Relaxed point defects in NbN (P-6m2)

Each is one defect in a periodic cell, named by the atoms that it adds and removes. Nearby atoms may have rearranged, and its site needn't be the most stable one. Unless it was free, the lattice is the bulk crystal's, which may come from another functional.

Si in place of one N atom (N31Nb32Si), relaxed in r2SCAN:
64
Lattice="-1.4764 7.6718 -5.753 7.3822 2.5573 -5.753 1.4764 -7.6718 -5.753" pbc="T T T"
Nb 7.383 2.453 -14.322
N 7.381 -0.83 -12.964
N 2.978 1.692 -12.973
N 4.421 -0.848 -12.942
N 5.885 1.695 -12.923
N 4.41 4.252 -12.925
N 5.904 6.841 -12.925
Nb 7.29 -2.504 -11.567
Nb 2.946 0.004 -11.507
Nb 5.891 0.014 -11.503
Nb 4.444 2.56 -11.504
Nb 2.961 5.129 -11.505
Nb 5.913 5.111 -11.495
Nb 4.421 7.658 -11.505
N 5.868 -3.39 -10.068
N 1.478 -0.891 -10.068
N 4.408 -0.84 -10.068
N 7.347 -0.83 -10.068
Si -0.002 1.706 -10.068
N 2.987 1.723 -10.068
N 5.906 1.711 -10.068
N 1.508 4.283 -10.068
N 4.438 4.267 -10.068
N 2.951 6.821 -10.068
N 5.906 6.809 -10.068
N 4.427 9.339 -10.068
Nb 5.911 -5.113 -8.634
Nb 1.481 -2.572 -8.632
Nb 4.409 -2.552 -8.633
Nb 7.29 -2.504 -8.569
Nb 2.946 0.004 -8.629
Nb 5.891 0.014 -8.633
Nb 1.567 2.608 -8.569
Nb 4.444 2.56 -8.632
Nb 2.961 5.129 -8.631
Nb 5.913 5.111 -8.641
Nb 4.421 7.658 -8.631
N 2.951 -3.387 -7.212
N 1.5 -0.867 -7.163
N 4.421 -0.848 -7.194
N 2.978 1.692 -7.163
N 5.885 1.695 -7.212
N 1.475 4.285 -7.17
N 4.41 4.252 -7.211
N 0.023 6.804 -7.22
N 0.002 1.704 -7.142
Nb 3.044 -5.063 -5.814
Nb 7.383 2.453 -5.814
Nb 0.005 5.1 -5.751
Nb 1.478 -2.563 -5.749
Nb 0.006 0.002 -5.74
Nb 2.957 -0.002 -5.749
Nb 1.478 2.551 -5.74
Nb 4.435 2.559 -5.749
Nb 2.933 5.12 -5.75
N 1.484 -0.86 -4.315
N 0.004 1.702 -4.315
N 2.963 1.702 -4.315
N 1.471 4.259 -4.315
Nb 1.478 -2.563 -2.881
Nb 0.006 0.002 -2.889
Nb 2.957 -0.002 -2.881
Nb 1.478 2.551 -2.889
N 0.002 1.704 -1.487
